Relaxed crystal structures

Cs6InAs3 (P21/m), relaxed in r2SCAN+rVV10:
{"group": "P2_1/m", "cell": {"a": 10.403, "b": 6.306, "c": 12.141, "beta": 101.38}, "sites": [["Cs", "2e", 0.0389, 0.25, 0.0748], ["Cs", "2e", 0.055, 0.25, 0.4529], ["Cs", "2e", 0.3718, 0.25, 0.985], ["Cs", "2e", 0.3852, 0.25, 0.3261], ["Cs", "2e", 0.4055, 0.25, 0.6374], ["Cs", "2e", 0.7443, 0.25, 0.2163], ["In", "2e", 0.8285, 0.25, 0.7225], ["As", "2e", 0.0824, 0.25, 0.7712], ["As", "2e", 0.6872, 0.25, 0.8808], ["As", "2e", 0.71, 0.25, 0.5119]]}

K2NaInAs2 (Ibam), relaxed in r2SCAN+rVV10:
{"group": "Ibam", "cell": {"a": 6.72, "b": 15.215, "c": 6.738}, "sites": [["K", "8j", 0.2385, 0.175, 0], ["Na", "4a", 0, 0, 0.25], ["In", "4b", 0.5, 0, 0.25], ["As", "8j", 0.2192, 0.398, 0]]}

PrInO3 (Pnma), relaxed in r2SCAN+rVV10:
{"group": "Pnma", "cell": {"a": 5.947, "b": 8.169, "c": 5.659}, "sites": [["Pr", "4c", 0.0612, 0.25, 0.4815], ["In", "4a", 0, 0, 0], ["O", "4c", 0.4532, 0.25, 0.6176], ["O", "8d", 0.1967, 0.5612, 0.6936]]}

BaNdInO4 (P21/c), relaxed in r2SCAN+rVV10:
{"group": "P2_1/c", "cell": {"a": 9.107, "b": 6.056, "c": 8.238, "beta": 103.28}, "sites": [["Ba", "4e", 0.1481, 0.2485, 0.0297], ["Nd", "4e", 0.4513, 0.7482, 0.608], ["In", "4e", 0.1671, 0.7453, 0.2933], ["O", "4e", 0.0131, 0.0134, 0.2269], ["O", "4e", 0.1806, 0.6939, 0.0468], ["O", "4e", 0.3514, 0.0042, 0.871], ["O", "4e", 0.3835, 0.5424, 0.8309]]}

Sr2InTaO6 (P21/c), relaxed in r2SCAN+rVV10:
{"group": "P2_1/c", "cell": {"a": 5.719, "b": 5.748, "c": 9.905, "beta": 125.19}, "sites": [["Sr", "4e", 0.2554, 0.0295, 0.7496], ["In", "2a", 0, 0, 0], ["Ta", "2d", 0.5, 0, 0.5], ["O", "4e", 0.1908, 0.0157, 0.2603], ["O", "4e", 0.2614, 0.7058, 0.0354], ["O", "4e", 0.3335, 0.2253, 0.0376]]}

K2LiInAs2 (Cmce), relaxed in r2SCAN+rVV10:
{"group": "Cmce", "cell": {"a": 12.818, "b": 15.461, "c": 6.367}, "sites": [["K", "8e", 0.25, 0.1766, 0.25], ["K", "8f", 0, 0.1741, 0.7263], ["Li", "8d", 0.3805, 0, 0], ["In", "8d", 0.1319, 0, 0], ["As", "8e", 0.25, 0.3987, 0.25], ["As", "8f", 0, 0.0984, 0.2312]]}
